Relaxed surfaces of HfNi (Cmcm)

Miller indices refer to the conventional cell with roughly a = 3.2 Å, b = 9.8 Å, c = 4.1 Å. A slab's termination, or an adsorbate's site, needn't be the most stable one. Unless it was free, the lattice is the bulk crystal's, which may come from another functional.

A (010) slab (4 Hf and 4 Ni atoms), relaxed in RPBE:
8
Lattice="3.2827 0 0 0 4.1211 0 0 0 22.7385" pbc="T T F"
Hf 0 1.03 7.596
Ni 1.641 3.091 8.061
Ni 1.641 1.03 9.703
Hf 0 3.091 10.275
Hf 1.641 1.03 12.464
Ni 0 3.091 13.035
Ni 0 1.03 14.677
Hf 1.641 3.091 15.143

A (010) slab with H added as an adsorbate (1 H, 8 Hf and 8 Ni atoms), relaxed in RPBE with the first 8 atoms held:
17
Lattice="3.2827 4.1211 0 -3.2827 4.1211 0 0 0 22.7385" pbc="T T F"
Hf 0 1.03 6.346
Hf 0 5.151 6.346
Ni -1.641 3.091 6.811
Ni 1.641 3.091 6.811
Ni -1.641 5.151 8.453
Ni 1.641 5.151 8.453
Hf 0 3.091 9.025
Hf 0 7.212 9.025
Hf -1.641 5.149 11.204
Hf 1.641 5.149 11.204
Ni 0 3.064 11.787
Ni 0 7.236 11.811
Ni 0 5.14 13.404
Ni 0 1.004 13.472
Hf -1.631 3.061 13.869
Hf 1.631 3.061 13.869
H 0 1.929 14.849

A (010) slab with H added as an adsorbate (1 H, 8 Hf and 8 Ni atoms), relaxed in RPBE with the first 8 atoms held:
17
Lattice="3.2827 4.1211 0 -3.2827 4.1211 0 0 0 22.7385" pbc="T T F"
Hf 0 1.03 6.346
Hf 0 5.151 6.346
Ni -1.641 3.091 6.811
Ni 1.641 3.091 6.811
Ni -1.641 5.151 8.453
Ni 1.641 5.151 8.453
Hf 0 3.091 9.025
Hf 0 7.212 9.025
Hf -1.641 5.151 11.173
Hf 1.641 5.151 11.228
Ni 0 3.091 11.809
Ni 0 7.212 11.809
Ni 0.192 1.03 13.473
Ni -0.192 5.151 13.473
Hf -1.641 2.929 13.878
Hf 1.641 3.253 13.878
H -1.641 5.151 14.491

A (010) slab with H added as an adsorbate (1 H, 8 Hf and 8 Ni atoms), relaxed in RPBE with the first 8 atoms held:
17
Lattice="3.2827 4.1211 0 -3.2827 4.1211 0 0 0 22.7385" pbc="T T F"
Hf 0 1.03 6.346
Hf 0 5.151 6.346
Ni -1.641 3.091 6.811
Ni 1.641 3.091 6.811
Ni -1.641 5.151 8.453
Ni 1.641 5.151 8.453
Hf 0 3.091 9.025
Hf 0 7.212 9.025
Hf -1.64 5.151 11.2
Hf 1.64 5.151 11.2
Ni 0 3.067 11.814
Ni 0 7.236 11.814
Ni 0 5.151 13.426
Ni 0 1.03 13.469
Hf -1.641 3.091 13.874
Hf 1.641 3.091 13.874
H 0 1.03 15.027
